Relaxed structures: P4/nmm PrOI(001) on Fd-3m Ge(100)

5 cells of PrOI(001) on 5 of Ge(100), with [1-20] along [01-3]; the film is strained by −2.5% and −2.5% in the plane and +5.6% along its normal. The learned potential PET-MAD placed the film on the substrate, for up to three pairs of terminations. DFT then relaxed up to 6 Å on each side of the interface, with the rest of the substrate held and the rest of the film rigid, and the same atoms of each slab alone.

The interface (80 Ge, 10 H, 20 I, 20 O and 20 Pr atoms), relaxed in r2SCAN+rVV10:
150
Lattice="4.0008 8.0016 0 -8.0016 4.0008 0 0 0 56" pbc="T T F"
H -2.807 2.016 7.472
H -1.188 2.007 7.477
H -6.807 6.016 7.472
H -5.189 6.008 7.477
H -2.807 6.016 7.472
H -1.188 6.008 7.477
H 1.194 6.016 7.472
H 2.812 6.008 7.477
H -2.807 10.017 7.472
H -1.188 10.009 7.477
Ge -3.996 2.009 8.416
Ge 0.005 2.009 8.416
Ge -3.996 6.01 8.416
Ge 0.005 6.01 8.416
Ge -3.996 10.011 8.416
Ge 0.003 0.008 9.794
Ge -3.997 4.009 9.794
Ge 0.003 4.009 9.794
Ge -3.997 8.01 9.794
Ge 0.003 8.01 9.794
Ge -5.998 4.005 11.203
Ge -1.997 4.005 11.203
Ge 2.004 4.005 11.203
Ge -1.997 8.006 11.203
Ge 2.004 8.006 11.203
Ge -1.999 2.005 12.624
Ge -6 6.005 12.624
Ge -1.999 6.005 12.624
Ge 2.001 6.005 12.624
Ge -2 10.006 12.624
Ge -4.001 2 14.041
Ge 0 2 14.041
Ge -4.001 6.001 14.041
Ge 0 6.001 14.041
Ge -4.001 10.002 14.041
Ge 0 0 15.455
Ge -4.001 4.001 15.455
Ge 0 4.001 15.455
Ge -4.001 8.002 15.455
Ge 0 8.002 15.455
Ge -6.001 4.001 16.87
Ge -2 4.001 16.87
Ge 2 4.001 16.87
Ge -2 8.002 16.87
Ge 2 8.002 16.87
Ge -2 2 18.284
Ge -6.001 6.001 18.284
Ge -2 6.001 18.284
Ge 2 6.001 18.284
Ge -2 10.002 18.284
Ge -4.001 2 19.699
Ge 0 2 19.699
Ge -4.001 6.001 19.699
Ge 0 6.001 19.699
Ge -4.001 10.002 19.699
Ge 0 0 21.113
Ge -4.001 4.001 21.113
Ge 0 4.001 21.113
Ge -4.001 8.002 21.113
Ge 0 8.002 21.113
Ge -6.001 4.001 22.528
Ge -2 4.001 22.528
Ge 2 4.001 22.528
Ge -2 8.002 22.528
Ge 2 8.002 22.528
Ge -2 2 23.942
Ge -6.001 6.001 23.942
Ge -2 6.001 23.942
Ge 2 6.001 23.942
Ge -2 10.002 23.942
Ge 0.005 2.107 25.342
Ge -4 5.962 25.338
Ge -0.001 9.917 25.344
Ge -0.002 5.988 25.398
Ge -4.003 10.054 25.353
Ge -0.041 0.121 26.709
Ge -4.042 3.902 26.723
Ge -4.071 7.996 26.702
Ge 0.033 4.036 26.887
Ge 0.012 7.974 26.859
Ge -2.037 3.878 28.247
Ge -6.03 4.129 28.15
Ge -5.924 7.998 28.304
Ge -2.05 7.993 28.267
Ge 2.073 8.064 28.261
Ge -3.057 10.083 29.03
Ge -3.114 5.939 29.051
Ge -2.861 1.953 29.553
Ge 2.551 6.067 29.673
Ge -5.55 5.964 29.77
I -0.553 1.702 32.299
I -2.103 10.496 32.343
I -2.874 4.909 32.4
I 0.252 7.281 32.389
I -5.291 8.093 32.52
Pr -3.308 2.09 34.299
Pr -0.105 4.498 34.317
Pr -5.707 5.296 34.3
Pr 3.089 6.899 34.302
Pr -2.505 7.698 34.322
O 1.09 2.888 35.535
O -1.709 3.291 35.528
O -4.508 3.694 35.519
O -7.31 4.098 35.518
O 1.493 5.701 35.543
O -1.307 6.094 35.546
O -4.108 6.489 35.544
O 1.892 8.499 35.525
O -0.905 8.902 35.536
O -3.706 9.305 35.542
Pr -0.507 1.696 36.762
Pr -2.908 4.896 36.762
Pr 0.293 7.297 36.762
Pr -5.308 8.097 36.762
Pr -2.108 10.497 36.762
I -3.308 2.093 38.695
I -0.107 4.493 38.695
I -5.708 5.293 38.695
I 3.093 6.894 38.695
I -2.508 7.694 38.695
I -0.509 1.693 42.124
I -2.909 4.893 42.124
I 0.291 7.294 42.124
I -5.31 8.094 42.124
I -2.109 10.495 42.124
Pr -3.309 2.094 44.058
Pr -0.108 4.494 44.058
Pr -5.709 5.295 44.058
Pr 3.093 6.895 44.058
Pr -2.509 7.695 44.058
O 1.093 2.891 45.32
O -1.71 3.291 45.316
O -4.508 3.691 45.32
O -7.311 4.091 45.316
O 1.491 5.692 45.316
O -1.308 6.091 45.32
O -4.111 6.492 45.316
O 1.893 8.492 45.32
O -0.91 8.892 45.316
O -3.708 9.292 45.32
Pr -0.511 1.689 46.571
Pr -2.911 4.89 46.571
Pr 0.289 7.29 46.571
Pr -5.312 8.091 46.571
Pr -2.111 10.491 46.571
I -3.311 2.089 48.539
I -0.11 4.489 48.539
I -5.712 5.289 48.539
I 3.09 6.89 48.539
I -2.511 7.69 48.539

The strained slab of P4/nmm PrOI(001) alone (20 I, 20 O and 20 Pr atoms), relaxed in r2SCAN+rVV10:
60
Lattice="4.0008 8.0016 0 -8.0016 4.0008 0 0 0 30.24" pbc="T T F"
I -0.49 1.718 7.09
I -2.89 4.919 7.09
I 0.31 7.319 7.09
I -5.291 8.12 7.09
I -2.09 10.52 7.09
Pr -3.29 2.119 9.019
Pr -0.09 4.519 9.019
Pr -5.691 5.319 9.019
Pr 3.111 6.92 9.019
Pr -2.49 7.72 9.019
O 1.11 2.919 10.246
O -1.69 3.319 10.246
O -4.491 3.719 10.246
O -7.291 4.119 10.246
O 1.511 5.719 10.246
O -1.29 6.12 10.246
O -4.09 6.519 10.246
O 1.911 8.52 10.246
O -0.89 8.92 10.246
O -3.69 9.32 10.246
Pr -0.49 1.719 11.472
Pr -2.89 4.919 11.472
Pr 0.31 7.32 11.472
Pr -5.291 8.12 11.472
Pr -2.09 10.521 11.472
I -3.29 2.116 13.405
I -0.09 4.516 13.405
I -5.691 5.316 13.405
I 3.111 6.917 13.405
I -2.49 7.717 13.405
I -0.491 1.716 16.834
I -2.892 4.917 16.834
I 0.309 7.317 16.834
I -5.292 8.117 16.834
I -2.091 10.518 16.834
Pr -3.291 2.117 18.769
Pr -0.091 4.518 18.769
Pr -5.692 5.318 18.769
Pr 3.11 6.918 18.769
Pr -2.491 7.718 18.769
O 1.11 2.914 20.03
O -1.693 3.314 20.026
O -4.491 3.714 20.03
O -7.294 4.114 20.026
O 1.508 5.715 20.026
O -1.29 6.115 20.03
O -4.093 6.515 20.026
O 1.91 8.515 20.03
O -0.892 8.915 20.026
O -3.691 9.315 20.03
Pr -0.493 1.713 21.282
Pr -2.894 4.913 21.282
Pr 0.307 7.314 21.282
Pr -5.294 8.114 21.282
Pr -2.094 10.514 21.282
I -3.294 2.112 23.249
I -0.093 4.512 23.249
I -5.694 5.312 23.249
I 3.108 6.913 23.249
I -2.493 7.713 23.249
